Relaxed point defects in Te2CaBa (R-3m)

Each is one defect in a periodic cell, named by the atoms that it adds and removes. Nearby atoms may have rearranged, and its site needn't be the most stable one. Unless it was free, the lattice is the bulk crystal's, which may come from another functional.

Te in place of one Ca atom (Ba14Ca13Te29, charge -2), relaxed in r2SCAN+rVV10:
56
Lattice="-11.7879 4.0834 0 -2.3576 12.2503 0 -2.3576 -1.3611 -15.5038" pbc="T T T"
Te -2.373 -1.347 -15.486
Te -11.84 6.797 -15.491
Ba -7.209 1.389 -13.514
Ba -9.425 5.466 -13.456
Ba -4.682 5.385 -13.407
Ba -7.05 9.425 -13.365
Ba -11.786 9.508 -13.366
Ba -14.197 13.609 -13.305
Ba -14.185 5.346 -13.181
Te -7.454 12.166 -11.531
Te -11.616 4.084 -11.335
Te -7.123 4.085 -11.333
Te -9.465 8.121 -11.258
Te -4.73 8.056 -11.291
Te -11.808 12.219 -11.274
Te -14.135 8.166 -11.217
Ca -4.884 2.765 -9.632
Ca -9.467 2.679 -9.539
Ca -11.776 6.699 -9.513
Ca -7.068 6.807 -9.542
Ca -9.441 10.831 -9.505
Ca -14.164 10.914 -9.537
Te -3.124 0.352 -9.202
Te -7.094 1.366 -7.772
Te -9.35 5.355 -7.751
Te -4.713 5.421 -7.773
Te -11.786 9.531 -7.766
Te -7.223 9.356 -7.725
Te -14.042 13.507 -7.73
Te -1.766 1.648 -7.12
Ca -6.899 12.213 -6.3
Ca -4.737 8.213 -6.11
Ca -11.55 3.826 -5.961
Ca -7.028 4.051 -6.007
Ca -9.459 8.105 -6.002
Ca -11.733 12.214 -6.018
Ca -2.372 4.338 -5.905
Te -4.683 2.698 -4.298
Te -7.049 6.757 -4.261
Te -4.682 10.837 -4.287
Te -9.376 10.873 -4.294
Te -9.313 2.669 -4.182
Te -11.746 6.832 -4.188
Te -2.358 6.899 -4.2
Ba -2.349 1.321 -2.175
Ba -4.702 5.393 -2.155
Ba -7.072 9.481 -2.17
Ba -9.445 5.456 -2.126
Ba -11.769 9.553 -2.124
Ba -2.325 9.565 -2.093
Ba -9.348 13.551 -2.137
Te -7.141 4.076 -0.079
Te -4.677 8.123 -0.07
Te -2.332 4.016 -0.027
Te -7.045 12.175 -0.028
Te -11.754 12.265 -0.004

Te in place of one Ca atom (Ba14Ca13Te29, charge -4), relaxed in r2SCAN+rVV10:
56
Lattice="-11.7879 4.0834 0 -2.3576 12.2503 0 -2.3576 -1.3611 -15.5038" pbc="T T T"
Te -2.371 -1.334 -15.499
Ba -7.11 1.361 -13.42
Ba -9.396 5.45 -13.419
Ba -4.706 5.411 -13.41
Ba -11.792 9.516 -13.417
Ba -14.143 5.396 -13.283
Ba -7.025 9.56 -13.275
Ba -14.197 13.636 -13.293
Te -11.675 4.126 -11.328
Te -7.08 4.069 -11.285
Te -4.723 8.039 -11.309
Te -14.126 8.189 -11.321
Te -9.467 8.165 -11.324
Te -11.784 12.209 -11.32
Te -7.18 12.324 -11.318
Ca -9.433 2.657 -9.522
Ca -4.686 2.775 -9.533
Ca -11.79 6.799 -9.518
Ca -7.137 6.8 -9.532
Ca -14.141 10.869 -9.514
Ca -9.433 10.884 -9.516
Te -4.701 10.937 -8.327
Te -6.946 1.38 -7.765
Te -9.494 5.32 -7.771
Te -4.802 5.557 -7.765
Te -11.768 9.517 -7.765
Te -2.362 2.067 -7.684
Te -7.627 9.193 -7.689
Te -13.582 13.244 -7.664
Ca -4.734 8.54 -6.454
Ca -12.088 3.901 -6.41
Ca -6.754 12.112 -6.43
Ca -7.068 4.089 -6.011
Ca -2.401 4.393 -5.902
Ca -9.643 7.993 -5.909
Ca -11.509 12.137 -5.903
Te -9.395 2.715 -4.276
Te -4.715 2.748 -4.266
Te -7.086 6.784 -4.26
Te -11.901 6.771 -4.194
Te -2.328 6.932 -4.17
Te -9.327 10.807 -4.189
Te -4.72 10.883 -4.186
Ba -2.411 1.336 -2.159
Ba -9.46 5.428 -2.191
Ba -4.716 5.466 -2.179
Ba -2.324 9.601 -2.151
Ba -9.401 13.6 -2.186
Ba -11.784 9.527 -2.136
Ba -7.033 9.466 -2.147
Te -2.358 4.047 -0.029
Te -7.107 4.077 -0.049
Te -9.441 8.138 -0.015
Te -4.667 8.191 -0.02
Te -7.067 12.204 -0.012
Te -11.771 12.281 -0.018

Te in place of one Ca atom (Ba14Ca13Te29, charge -1, atomic moments summing to 0.6 μB), relaxed in r2SCAN+rVV10:
56
Lattice="-11.7879 4.0834 0 -2.3576 12.2503 0 -2.3576 -1.3611 -15.5038" pbc="T T T"
Te -14.127 10.891 -15.496
Ba -7.2 1.398 -13.501
Ba -4.678 5.377 -13.376
Ba -9.402 5.459 -13.419
Ba -11.789 9.508 -13.364
Ba -7.003 9.453 -13.39
Ba -14.122 5.396 -13.329
Ba -14.189 13.628 -13.3
Te -7.333 12.242 -11.49
Te -7.084 4.044 -11.282
Te -11.689 4.136 -11.305
Te -4.712 8.062 -11.287
Te -9.384 8.182 -11.286
Te -11.796 12.223 -11.27
Te -14.13 8.086 -11.195
Ca -11.629 6.794 -9.585
Ca -7.031 6.78 -9.56
Ca -9.49 2.704 -9.543
Ca -4.8 2.673 -9.542
Ca -14.162 10.9 -9.535
Ca -9.461 10.866 -9.505
Te -3.23 -0.109 -8.997
Te -7.109 1.373 -7.764
Te -9.345 5.39 -7.759
Te -4.704 5.41 -7.773
Te -11.785 9.524 -7.762
Te -7.225 9.359 -7.725
Te -14.054 13.524 -7.739
Te -1.834 1.678 -7.393
Ca -4.704 8.211 -6.099
Ca -7.08 12.198 -6.111
Ca -11.596 3.896 -5.993
Ca -7.036 4.071 -6.007
Ca -9.485 8.109 -5.991
Ca -11.765 12.232 -6.012
Ca -2.388 4.306 -5.905
Te -4.699 2.693 -4.293
Te -7.047 6.791 -4.285
Te -9.413 10.866 -4.267
Te -4.693 10.875 -4.316
Te -9.338 2.69 -4.209
Te -11.795 6.808 -4.246
Te -2.362 6.881 -4.207
Ba -2.358 1.321 -2.166
Ba -4.721 5.413 -2.154
Ba -9.434 5.47 -2.163
Ba -7.045 9.498 -2.164
Ba -11.783 9.534 -2.121
Ba -2.326 9.559 -2.115
Ba -9.383 13.569 -2.114
Te -7.139 4.093 -0.065
Te -4.666 8.131 -0.051
Te -2.349 4.027 -0.035
Te -11.775 4.097 -0.021
Te -9.436 8.174 -0.017
Te -7.043 12.19 -0.008

Te in place of one Ca atom (Ba14Ca13Te29, charge -3, atomic moments summing to 0.5 μB), relaxed in r2SCAN+rVV10:
56
Lattice="-11.7879 4.0834 0 -2.3576 12.2503 0 -2.3576 -1.3611 -15.5038" pbc="T T T"
Ba -7.113 1.356 -13.424
Ba -4.712 5.418 -13.406
Ba -9.402 5.458 -13.442
Ba -11.788 9.508 -13.415
Ba -14.151 5.391 -13.304
Ba -7.024 9.557 -13.281
Ba -14.193 13.623 -13.299
Te -11.671 4.123 -11.35
Te -7.107 4.073 -11.294
Te -4.721 8.055 -11.276
Te -14.133 8.168 -11.327
Te -9.455 8.158 -11.309
Te -11.791 12.202 -11.306
Te -7.177 12.318 -11.308
Ca -4.76 2.776 -9.579
Ca -11.774 6.773 -9.552
Ca -9.463 2.659 -9.536
Ca -7.11 6.788 -9.541
Ca -14.147 10.826 -9.536
Ca -9.423 10.876 -9.532
Te -4.571 11.25 -8.282
Te -6.992 1.353 -7.769
Te -9.481 5.334 -7.778
Te -4.782 5.531 -7.751
Te -11.768 9.493 -7.774
Te -2.418 2.02 -7.738
Te -7.484 9.247 -7.714
Te -13.721 13.247 -7.693
Ca -4.731 8.487 -6.345
Ca -6.838 12.124 -6.312
Ca -11.936 3.938 -6.218
Ca -7.064 4.076 -6.018
Ca -9.579 8.024 -5.952
Ca -2.393 4.339 -5.89
Ca -11.588 12.139 -5.931
Te -9.409 2.71 -4.284
Te -4.716 2.721 -4.273
Te -7.071 6.788 -4.278
Te -11.872 6.761 -4.236
Te -2.353 6.914 -4.197
Te -9.342 10.822 -4.231
Te -4.718 10.878 -4.182
Ba -9.454 5.434 -2.187
Ba -4.72 5.452 -2.167
Ba -9.407 13.589 -2.179
Ba -2.396 1.344 -2.142
Ba -11.79 9.523 -2.147
Ba -7.054 9.473 -2.141
Ba -2.323 9.579 -2.132
Te -7.114 4.07 -0.054
Te -0.005 0.016 -0.002
Te -2.357 4.055 -0.031
Te -9.455 8.141 -0.027
Te -4.672 8.193 -0.025
Te -7.066 12.204 -0.014
Te -11.77 12.267 -0.018

Ba in place of one Te atom (Ba15Ca14Te27, charge +2), relaxed in r2SCAN+rVV10:
56
Lattice="-11.7879 4.0834 0 -2.3576 12.2503 0 -2.3576 -1.3611 -15.5038" pbc="T T T"
Te -11.724 6.749 -15.482
Te -14.149 10.893 -15.494
Ba -7.064 1.244 -13.456
Ba -9.307 5.472 -13.492
Ba -14.17 5.476 -13.402
Ba -4.717 5.485 -13.385
Ba -11.786 9.485 -13.378
Ba -7.096 9.57 -13.37
Ba -14.196 13.634 -13.43
Te -11.605 4.233 -11.385
Te -7.056 3.874 -11.345
Te -11.905 12.27 -11.298
Te -14.183 8.185 -11.247
Te -9.372 8.211 -11.151
Te -7.061 12.163 -11.084
Te -4.871 8.264 -11.046
Ca -7.268 6.31 -9.673
Ca -4.311 11.308 -9.711
Ca -9.479 2.674 -9.533
Ca -4.712 2.726 -9.505
Ca -11.795 6.909 -9.517
Ca -14.228 10.889 -9.526
Ca -9.733 11.036 -9.533
Ba -6.477 9.288 -7.993
Te -7.133 1.426 -7.762
Te -9.544 5.362 -7.767
Te -14.264 13.576 -7.751
Te -2.358 1.45 -7.738
Te -4.787 5.543 -7.744
Te -11.897 9.588 -7.744
Ca -11.847 4.044 -5.993
Ca -7.146 4.127 -6.003
Ca -2.357 4.102 -5.973
Ca -9.695 8.062 -5.985
Ca -11.746 12.271 -5.984
Ca -7.147 12.575 -5.925
Ca -4.277 7.877 -5.654
Te -4.825 10.798 -4.455
Te -7.063 6.906 -4.432
Te -9.387 10.862 -4.386
Te -9.458 2.729 -4.295
Te -4.759 2.853 -4.237
Te -11.856 6.755 -4.233
Te -2.123 6.705 -4.088
Ba -9.406 5.434 -2.163
Ba -7.091 9.518 -2.19
Ba -9.467 13.575 -2.163
Ba -2.423 1.337 -2.133
Ba -4.718 5.491 -2.066
Ba -2.333 9.577 -2.122
Ba -11.661 9.472 -2.029
Te -0.032 0.045 -0.029
Te -7.072 4.049 -0.028
Te -2.366 4.094 -0.004
Te -4.666 8.256 -0.044
Te -7.114 12.183 -0.045

Ba in place of one Te atom (Ba15Ca14Te27, charge +4), loosely relaxed in r2SCAN+rVV10:
56
Lattice="-11.7879 4.0834 0 -2.3576 12.2503 0 -2.3576 -1.3611 -15.5038" pbc="T T T"
Te -4.738 2.735 -15.475
Te -11.735 6.768 -15.459
Te -14.145 10.893 -15.476
Ba -7.096 1.223 -13.492
Ba -9.259 5.508 -13.492
Ba -14.248 13.701 -13.518
Ba -14.166 5.477 -13.389
Ba -4.674 5.47 -13.362
Ba -11.8 9.474 -13.353
Ba -7.078 9.555 -13.403
Te -7.022 3.809 -11.362
Te -11.53 4.29 -11.413
Te -12.065 12.351 -11.377
Te -14.149 8.161 -11.186
Te -4.878 8.262 -10.986
Te -7.053 12.087 -11.01
Te -9.242 8.29 -10.916
Ca -4.126 11.217 -9.776
Ca -7.094 6.206 -9.683
Ca -9.986 11.174 -9.712
Ca -9.428 2.713 -9.526
Ca -4.673 2.675 -9.484
Ca -11.773 6.868 -9.481
Ca -14.223 10.865 -9.486
Ba -6.948 9.665 -8.486
Te -14.226 13.605 -7.754
Te -2.394 1.267 -7.731
Te -9.446 5.437 -7.738
Te -4.759 5.463 -7.718
Te -11.787 9.543 -7.716
Te -9.407 13.542 -7.749
Ca -7.116 4.099 -5.957
Ca -11.809 4.033 -5.948
Ca -2.373 4.076 -5.941
Ca -11.762 12.255 -5.941
Ca -9.762 7.976 -5.782
Ca -4.402 7.963 -5.74
Ca -7.094 12.621 -5.724
Te -7.09 6.903 -4.435
Te -9.343 10.823 -4.416
Te -4.825 10.819 -4.426
Te -9.423 2.722 -4.286
Te -4.758 2.904 -4.166
Te -11.935 6.705 -4.17
Te -2.199 6.737 -4.157
Ba -7.073 9.492 -2.159
Ba -2.334 9.587 -2.157
Ba -2.471 1.324 -2.083
Ba -9.41 5.441 -2.136
Ba -4.714 5.539 -2.067
Ba -9.463 13.567 -2.124
Ba -11.713 9.493 -2.041
Te -0.072 0.068 -0.039
Te -7.059 4.085 -0.02
Te -4.614 8.265 -0.015
Te -7.129 12.131 -0.003

Ba in place of one Te atom (Ba15Ca14Te27, charge -2), loosely relaxed in r2SCAN+rVV10:
56
Lattice="-11.7879 4.0834 0 -2.3576 12.2503 0 -2.3576 -1.3611 -15.5038" pbc="T T T"
Te -9.396 2.746 -15.501
Te -4.706 2.739 -15.499
Te -14.113 10.89 -15.496
Te -16.472 14.944 -15.467
Te -11.805 6.765 -15.425
Te -7.024 6.78 -15.423
Te -9.384 10.891 -15.435
Ba -7.067 1.357 -13.406
Ba -14.197 5.414 -13.406
Ba -9.42 5.436 -13.375
Ba -4.668 5.431 -13.391
Ba -11.76 9.522 -13.391
Ba -7.047 9.506 -13.392
Ba -14.119 13.611 -13.422
Te -7.081 4.088 -11.252
Te -11.868 4.12 -11.223
Te -14.123 8.148 -11.196
Te -9.423 8.164 -11.206
Te -4.673 8.166 -11.205
Te -7.094 12.21 -11.195
Te -11.833 12.264 -11.217
Ca -4.723 2.683 -9.64
Ca -9.57 2.796 -9.633
Ca -7.03 6.805 -9.584
Ca -9.478 10.864 -9.56
Ca -11.79 6.822 -9.518
Ca -14.119 10.874 -9.535
Ca -4.73 10.859 -9.511
Te -7.351 1.518 -7.954
Te -4.688 5.267 -7.845
Te -9.367 5.519 -7.805
Te -11.781 9.538 -7.733
Te -7.04 9.524 -7.725
Te -2.395 1.226 -7.598
Te -14.264 13.668 -7.569
Ca -7.621 12.798 -6.228
Ca -4.565 7.666 -6.044
Ca -9.398 8.205 -5.956
Ca -2.295 4.031 -5.944
Ca -11.419 4.21 -5.938
Ca -7.073 4.16 -5.942
Ca -11.791 12.251 -5.949
Ba -5.447 10.895 -4.934
Te -11.73 6.835 -4.264
Te -7.045 6.877 -4.268
Te -9.25 10.925 -4.288
Te -9.286 2.673 -4.247
Te -4.688 2.804 -4.246
Te -2.228 6.715 -4.247
Ba -2.297 1.357 -2.054
Ba -9.434 5.42 -2.081
Ba -4.674 5.498 -2.079
Ba -11.706 9.521 -2.076
Ba -2.36 9.526 -2.126
Ba -9.336 13.598 -2.048
Ba -7.077 9.457 -1.9

Ba in place of one Te atom (Ba15Ca14Te27, charge +3, atomic moments summing to 0.3 μB), loosely relaxed in r2SCAN+rVV10:
56
Lattice="-11.7879 4.0834 0 -2.3576 12.2503 0 -2.3576 -1.3611 -15.5038" pbc="T T T"
Te -9.414 2.714 -15.488
Te -4.735 2.72 -15.465
Te -11.733 6.765 -15.468
Te -14.161 10.879 -15.488
Ba -9.233 5.543 -13.511
Ba -14.21 13.647 -13.474
Ba -7.072 1.25 -13.412
Ba -14.159 5.469 -13.401
Ba -11.799 9.478 -13.363
Ba -7.082 9.564 -13.387
Ba -4.69 5.485 -13.348
Te -11.484 4.292 -11.465
Te -7.044 3.912 -11.312
Te -11.977 12.29 -11.309
Te -14.168 8.143 -11.205
Te -9.329 8.238 -11.085
Te -4.855 8.259 -11.06
Te -7.052 12.105 -11.032
Ca -4.11 11.26 -9.89
Ca -7.219 6.381 -9.6
Ca -9.87 10.99 -9.603
Ca -9.423 2.688 -9.53
Ca -4.714 2.686 -9.495
Ca -11.77 6.876 -9.506
Ca -14.247 10.861 -9.502
Ba -6.454 9.857 -8.247
Te -14.335 13.591 -7.764
Te -2.447 1.234 -7.744
Te -9.524 5.353 -7.749
Te -4.8 5.463 -7.732
Te -11.903 9.53 -7.718
Te -9.445 13.543 -7.75
Ca -11.841 4.034 -5.968
Ca -7.144 4.101 -5.969
Ca -2.379 4.051 -5.952
Ca -9.586 8.072 -5.978
Ca -11.795 12.236 -5.951
Ca -4.46 7.873 -5.706
Ca -7.195 12.615 -5.712
Te -4.872 10.798 -4.462
Te -9.445 2.713 -4.293
Te -7.095 6.837 -4.336
Te -9.412 10.858 -4.338
Te -4.764 2.898 -4.161
Te -11.848 6.747 -4.249
Te -2.218 6.715 -4.143
Ba -7.095 9.505 -2.152
Ba -2.332 9.58 -2.167
Ba -2.416 1.336 -2.117
Ba -9.418 5.433 -2.134
Ba -9.478 13.593 -2.098
Ba -4.716 5.519 -2.028
Ba -11.716 9.466 -2.044
Te -0.047 0.042 -0.026
Te -4.607 8.287 -0.045
Te -7.112 12.184 -0.014

Ca in place of one Te atom (Ba14Ca15Te27, charge +2), relaxed in r2SCAN+rVV10:
56
Lattice="-11.7879 4.0834 0 -2.3576 12.2503 0 -2.3576 -1.3611 -15.5038" pbc="T T T"
Te -9.43 2.739 -15.455
Te -4.725 2.696 -15.49
Te -11.777 6.825 -15.485
Te -7.071 6.809 -15.486
Te -14.158 10.913 -15.476
Te -9.419 10.877 -15.478
Te -4.724 10.88 -15.488
Ba -7.086 1.346 -13.357
Ba -14.16 5.442 -13.376
Ba -4.704 5.435 -13.367
Ba -9.433 5.47 -13.355
Ba -7.06 9.511 -13.368
Ba -14.144 13.633 -13.36
Ba -11.791 9.534 -13.346
Te -7.073 4.084 -11.251
Te -11.823 4.124 -11.201
Te -14.143 8.125 -11.197
Te -9.402 8.195 -11.189
Te -4.672 8.168 -11.202
Te -7.088 12.203 -11.206
Te -11.83 12.265 -11.189
Ca -4.744 2.636 -9.594
Ca -9.493 2.794 -9.59
Ca -6.987 6.824 -9.586
Ca -4.716 10.888 -9.551
Ca -11.77 6.847 -9.511
Ca -14.125 10.845 -9.516
Ca -9.478 10.89 -9.513
Te -7.273 1.448 -7.857
Te -4.684 5.222 -7.851
Te -9.263 5.588 -7.85
Te -11.792 9.53 -7.715
Te -2.35 1.19 -7.541
Te -6.937 9.615 -7.549
Te -14.294 13.687 -7.539
Ca -11.283 4.382 -6.051
Ca -4.721 7.582 -6.066
Ca -7.58 12.542 -6.064
Ca -7.077 4.083 -5.976
Ca -11.851 12.242 -5.954
Ca -2.319 4.031 -5.947
Ca -9.409 8.236 -5.94
Ca -4.714 10.888 -5.589
Te -9.402 2.718 -4.235
Te -4.73 2.738 -4.234
Te -11.751 6.839 -4.22
Te -7.089 6.78 -4.238
Te -2.359 6.764 -4.233
Te -9.468 10.927 -4.218
Ba -2.357 1.331 -2.108
Ba -9.428 5.441 -2.056
Ba -4.725 5.444 -2.061
Ba -11.795 9.539 -2.055
Ba -7.048 9.546 -2.106
Ba -2.383 9.534 -2.111
Ba -9.424 13.629 -2.045

Ca in place of one Te atom (Ba14Ca15Te27, charge +4), loosely relaxed in r2SCAN+rVV10:
56
Lattice="-11.7879 4.0834 0 -2.3576 12.2503 0 -2.3576 -1.3611 -15.5038" pbc="T T T"
Te -4.735 2.715 -15.474
Te -14.157 10.911 -15.465
Te -11.737 6.781 -15.449
Ba -7.1 1.219 -13.495
Ba -9.283 5.479 -13.482
Ba -7.075 9.546 -13.502
Ba -14.25 13.705 -13.497
Ba -4.684 5.446 -13.378
Ba -14.158 5.48 -13.38
Ba -11.82 9.492 -13.369
Te -7.018 3.797 -11.36
Te -11.576 4.27 -11.365
Te -12.055 12.347 -11.368
Te -14.148 8.168 -11.185
Te -4.858 8.238 -11.008
Te -9.296 8.254 -11.005
Te -7.058 12.09 -11.002
Ca -7.072 6.12 -9.591
Ca -10.023 11.233 -9.594
Ca -4.12 11.226 -9.591
Ca -9.432 2.721 -9.507
Ca -7.071 9.527 -9.487
Ca -14.197 10.852 -9.451
Ca -4.654 2.696 -9.444
Ca -11.797 6.87 -9.445
Te -7.065 1.371 -7.72
Te -2.344 1.354 -7.692
Te -9.446 5.444 -7.718
Te -4.726 5.436 -7.689
Te -11.788 9.548 -7.689
Te -14.138 13.595 -7.719
Ca -11.784 4.054 -5.91
Ca -7.108 4.098 -5.92
Ca -2.358 4.085 -5.907
Ca -11.752 12.272 -5.907
Ca -9.672 8.026 -5.805
Ca -4.463 8.028 -5.803
Ca -7.081 12.524 -5.805
Te -7.069 6.88 -4.392
Te -9.355 10.839 -4.369
Te -4.787 10.844 -4.383
Te -9.422 2.735 -4.253
Te -4.749 2.834 -4.194
Te -11.878 6.751 -4.174
Te -2.242 6.767 -4.174
Ba -7.067 9.484 -2.159
Ba -2.449 1.336 -2.107
Ba -9.398 5.46 -2.127
Ba -4.714 5.496 -2.087
Ba -2.336 9.581 -2.143
Ba -9.464 13.578 -2.128
Ba -11.727 9.51 -2.039
Te -0.058 0.078 -0.037
Te -7.064 4.071 -0.009
Te -4.631 8.225 -0.016
Te -7.131 12.142 -0.018

Ca in place of one Te atom (Ba14Ca15Te27, charge -2, atomic moments summing to 0.5 μB), loosely relaxed in r2SCAN+rVV10:
56
Lattice="-11.7879 4.0834 0 -2.3576 12.2503 0 -2.3576 -1.3611 -15.5038" pbc="T T T"
Te -7.061 6.831 -15.502
Ba -7.048 1.353 -13.42
Ba -9.452 5.433 -13.414
Ba -4.716 5.45 -13.417
Ba -11.791 9.517 -13.433
Ba -14.12 5.491 -13.278
Ba -7.132 9.476 -13.261
Ba -14.055 13.561 -13.226
Te -7.074 4.085 -11.251
Te -11.756 4.092 -11.175
Te -9.492 8.141 -11.198
Te -4.72 8.131 -11.187
Te -14.153 8.222 -11.206
Te -11.725 12.212 -11.181
Te -7.099 12.269 -11.187
Ca -9.396 2.731 -9.51
Ca -4.727 2.728 -9.525
Ca -11.817 6.801 -9.497
Ca -7.079 6.781 -9.518
Ca -14.138 10.897 -9.488
Ca -9.399 10.871 -9.489
Ca -4.715 10.887 -9.549
Te -2.377 1.346 -7.754
Te -7.073 1.366 -7.756
Te -4.723 5.443 -7.766
Te -9.446 5.458 -7.752
Te -7.055 9.519 -7.758
Te -14.125 13.633 -7.76
Te -11.781 9.534 -7.745
Ca -11.788 4.092 -5.962
Ca -7.101 4.105 -6.019
Ca -2.366 4.078 -6.022
Ca -9.426 8.198 -5.994
Ca -4.684 8.177 -6.015
Ca -7.107 12.248 -6.001
Ca -11.775 12.25 -5.988
Te -9.405 2.708 -4.324
Te -4.775 2.761 -4.326
Te -11.784 6.849 -4.325
Te -7.012 6.837 -4.317
Te -2.35 6.754 -4.311
Te -9.43 10.894 -4.259
Te -4.748 10.885 -4.335
Ba -2.441 1.411 -2.273
Ba -9.374 5.504 -2.254
Ba -2.386 9.479 -2.237
Ba -4.714 5.459 -2.079
Ba -11.79 9.529 -2.093
Ba -7.054 9.546 -2.096
Ba -9.459 13.625 -2.09
Te -2.33 4.043 -0.002
Ca -11.763 4.083 -0.004
Te -7.14 4.081 -0.003
Te -9.446 8.144 -0.009
Te -11.819 12.297 -0.003
Te -7.016 12.259 -0.004

Ca in place of one Te atom (Ba14Ca15Te27, charge +3, atomic moments summing to 0.2 μB), relaxed in r2SCAN+rVV10:
56
Lattice="-11.7879 4.0834 0 -2.3576 12.2503 0 -2.3576 -1.3611 -15.5038" pbc="T T T"
Te -4.729 2.709 -15.476
Te -11.795 6.821 -15.469
Te -7.065 6.812 -15.493
Te -14.142 10.903 -15.465
Te -9.414 10.873 -15.483
Te -4.73 10.88 -15.5
Te -9.432 2.743 -15.449
Ba -7.096 1.34 -13.354
Ba -14.172 5.432 -13.365
Ba -4.698 5.442 -13.357
Ba -9.431 5.476 -13.354
Ba -7.055 9.507 -13.365
Ba -14.145 13.642 -13.359
Ba -11.78 9.533 -13.328
Te -7.071 4.084 -11.265
Te -11.82 4.137 -11.199
Te -14.141 8.111 -11.192
Te -9.388 8.2 -11.18
Te -4.661 8.167 -11.195
Te -7.102 12.192 -11.198
Te -11.842 12.272 -11.185
Ca -4.765 2.628 -9.617
Ca -9.486 2.813 -9.614
Ca -6.973 6.808 -9.611
Ca -4.716 10.888 -9.608
Ca -11.749 6.865 -9.523
Ca -14.12 10.819 -9.528
Ca -9.505 10.899 -9.524
Te -7.303 1.46 -7.865
Te -4.682 5.189 -7.863
Te -9.239 5.607 -7.86
Te -11.792 9.532 -7.703
Te -2.348 1.181 -7.515
Te -6.928 9.62 -7.525
Te -14.303 13.689 -7.521
Ca -11.236 4.407 -6.075
Ca -4.719 7.524 -6.085
Ca -7.629 12.572 -6.079
Ca -7.077 4.085 -5.972
Ca -2.315 4.041 -5.935
Ca -9.418 8.234 -5.931
Ca -11.848 12.236 -5.939
Ca -4.716 10.885 -5.807
Te -9.429 2.723 -4.231
Te -4.719 2.722 -4.23
Te -11.761 6.813 -4.213
Te -7.074 6.804 -4.231
Te -2.378 6.791 -4.216
Te -9.439 10.924 -4.206
Ba -2.36 1.372 -2.057
Ba -11.796 9.536 -2.051
Ba -2.341 9.516 -2.052
Ba -9.42 5.441 -2.044
Ba -4.732 5.439 -2.047
Ba -7.086 9.521 -2.048
Ba -9.425 13.637 -2.034

Ca in place of one Te atom (Ba14Ca15Te27, charge -1, atomic moments summing to 0.8 μB), relaxed in r2SCAN+rVV10:
56
Lattice="-11.7879 4.0834 0 -2.3576 12.2503 0 -2.3576 -1.3611 -15.5038" pbc="T T T"
Ba -7.037 1.343 -13.42
Ba -9.468 5.438 -13.413
Ba -4.708 5.434 -13.411
Ba -11.808 9.506 -13.428
Ba -14.156 5.491 -13.307
Ba -7.182 9.493 -13.236
Ba -14.014 13.551 -13.146
Te -7.085 4.083 -11.26
Te -11.758 4.102 -11.163
Te -9.493 8.148 -11.204
Te -4.729 8.142 -11.21
Te -14.143 8.193 -11.225
Te -11.713 12.211 -11.191
Te -7.103 12.27 -11.173
Ca -9.409 2.732 -9.491
Ca -4.722 2.732 -9.521
Ca -11.809 6.799 -9.492
Ca -7.089 6.787 -9.51
Ca -14.136 10.878 -9.504
Ca -9.412 10.878 -9.481
Ca -4.715 10.898 -9.518
Te -7.067 1.371 -7.751
Te -4.721 5.447 -7.766
Te -11.784 9.529 -7.751
Te -7.068 9.523 -7.764
Te -14.137 13.605 -7.761
Te -2.37 1.36 -7.749
Te -9.425 5.458 -7.734
Ca -11.788 4.086 -5.983
Ca -7.075 4.095 -6.004
Ca -2.369 4.072 -6.024
Ca -9.419 8.191 -6.005
Ca -4.703 8.176 -6.025
Ca -11.773 12.243 -6.005
Ca -7.092 12.252 -6.003
Te -9.396 2.7 -4.317
Te -4.742 2.746 -4.292
Te -2.361 6.746 -4.309
Te -7.015 6.838 -4.315
Te -11.788 6.857 -4.328
Te -9.434 10.889 -4.261
Te -4.749 10.885 -4.305
Ba -9.346 5.543 -2.305
Ba -2.385 9.43 -2.303
Ba -2.409 1.425 -2.228
Ba -4.737 5.438 -2.082
Ba -11.792 9.514 -2.09
Ba -7.084 9.52 -2.104
Ba -9.425 13.616 -2.116
Ca -11.648 4.121 -0.001
Te -7.191 4.056 -0.005
Te -2.376 4.103 -0.009
Te -9.443 8.162 -0.013
Te -4.701 8.213 -0.001
Te -7.034 12.242 -0.023
Te -11.831 12.356 -0.008

Ca in place of one Te atom (Ba14Ca15Te27, charge -3, atomic moments summing to 0.3 μB), relaxed in r2SCAN+rVV10:
56
Lattice="-11.7879 4.0834 0 -2.3576 12.2503 0 -2.3576 -1.3611 -15.5038" pbc="T T T"
Ca -14.08 2.726 -15.492
Te -7.082 6.808 -15.49
Te -14.147 10.896 -15.501
Ba -7.053 1.333 -13.423
Ba -9.476 5.42 -13.423
Ba -4.701 5.461 -13.429
Ba -11.796 9.513 -13.424
Ba -14.111 5.482 -13.322
Ba -7.163 9.479 -13.296
Ba -14.063 13.582 -13.287
Te -7.072 4.088 -11.255
Te -11.764 4.092 -11.165
Te -9.473 8.129 -11.204
Te -4.723 8.14 -11.182
Te -14.153 8.194 -11.208
Te -11.744 12.218 -11.204
Te -7.085 12.271 -11.187
Ca -9.407 2.722 -9.523
Ca -4.725 2.727 -9.531
Ca -11.805 6.799 -9.508
Ca -7.073 6.787 -9.521
Ca -14.14 10.891 -9.515
Ca -9.411 10.876 -9.519
Ca -4.719 10.888 -9.544
Te -7.074 1.367 -7.757
Te -2.369 1.361 -7.753
Te -4.72 5.436 -7.76
Te -11.781 9.538 -7.752
Te -7.073 9.524 -7.763
Te -14.133 13.62 -7.76
Te -9.429 5.452 -7.745
Ca -11.786 4.09 -5.959
Ca -7.089 4.101 -5.991
Ca -2.363 4.085 -5.996
Ca -9.429 8.192 -5.987
Ca -4.696 8.178 -6.003
Ca -11.781 12.25 -5.985
Ca -7.095 12.258 -5.995
Te -9.414 2.701 -4.332
Te -4.761 2.755 -4.304
Te -11.782 6.846 -4.329
Te -7.033 6.846 -4.309
Te -2.354 6.781 -4.305
Te -9.432 10.9 -4.26
Te -4.746 10.883 -4.333
Ba -2.449 1.412 -2.241
Ba -9.354 5.488 -2.209
Ba -2.372 9.485 -2.192
Ba -4.718 5.465 -2.087
Ba -11.802 9.523 -2.084
Ba -7.051 9.544 -2.087
Ba -9.469 13.651 -2.082
Te -7.054 4.08 -0.007
Te -2.351 4.064 -0.004
Te -9.431 8.176 -0.024
Te -7.083 12.258 -0.004
